Relaxed surfaces of LaRh3 (Pm-3m)

Miller indices refer to the conventional cell with roughly a = 4.1 Å. A slab's termination, or an adsorbate's site, needn't be the most stable one. Unless it was free, the lattice is the bulk crystal's, which may come from another functional.

A (221) slab (6 La and 18 Rh atoms), relaxed in RPBE with the first 10 atoms held:
24
Lattice="5.8993 0 0 2.9497 8.849 0 0 0 23.9829" pbc="T T F"
Rh 1.475 0.492 10.601
Rh 4.424 0.492 10.601
La 2.95 6.883 11.296
Rh 5.899 6.883 11.296
Rh 1.475 4.424 11.991
Rh 4.424 4.424 11.991
Rh 2.95 1.966 12.687
La 5.899 1.966 12.687
Rh 4.424 8.357 13.382
Rh 7.374 8.357 13.382
Rh 2.95 6.673 8.154
Rh 5.899 0.305 8.509
La 5.899 7.714 8.534
Rh 4.59 5.147 9.438
Rh 7.209 5.147 9.438
La 2.95 2.78 9.581
Rh 5.899 2.74 9.724
Rh 2.95 6.109 14.259
La 5.899 6.069 14.402
Rh 1.641 3.702 14.545
Rh 4.259 3.702 14.545
La 2.95 1.135 15.449
Rh 2.95 8.544 15.474
Rh 5.9 2.176 15.829

A (221) slab (6 La and 18 Rh atoms), relaxed in RPBE with the first 15 atoms held:
24
Lattice="5.8993 0 0 2.9497 8.849 0 0 0 23.9829" pbc="T T F"
Rh 2.95 6.673 6.904
Rh 5.899 0.305 7.259
La 5.899 7.714 7.284
Rh 4.59 5.147 8.188
Rh 7.209 5.147 8.188
La 2.95 2.78 8.331
Rh 5.899 2.74 8.474
Rh 1.475 0.492 9.351
Rh 4.424 0.492 9.351
La 2.95 6.883 10.046
Rh 5.899 6.883 10.046
Rh 1.475 4.424 10.741
Rh 4.424 4.424 10.741
Rh 2.95 1.966 11.437
La 5.899 1.966 11.437
Rh 4.556 8.329 12.012
Rh 7.243 8.329 12.012
Rh 2.95 6.063 12.869
La 5.899 6.003 13.171
Rh 1.633 3.663 13.31
Rh 4.266 3.663 13.31
Rh 2.95 8.543 13.975
La 2.95 1.137 14.202
Rh 5.9 2.115 14.605
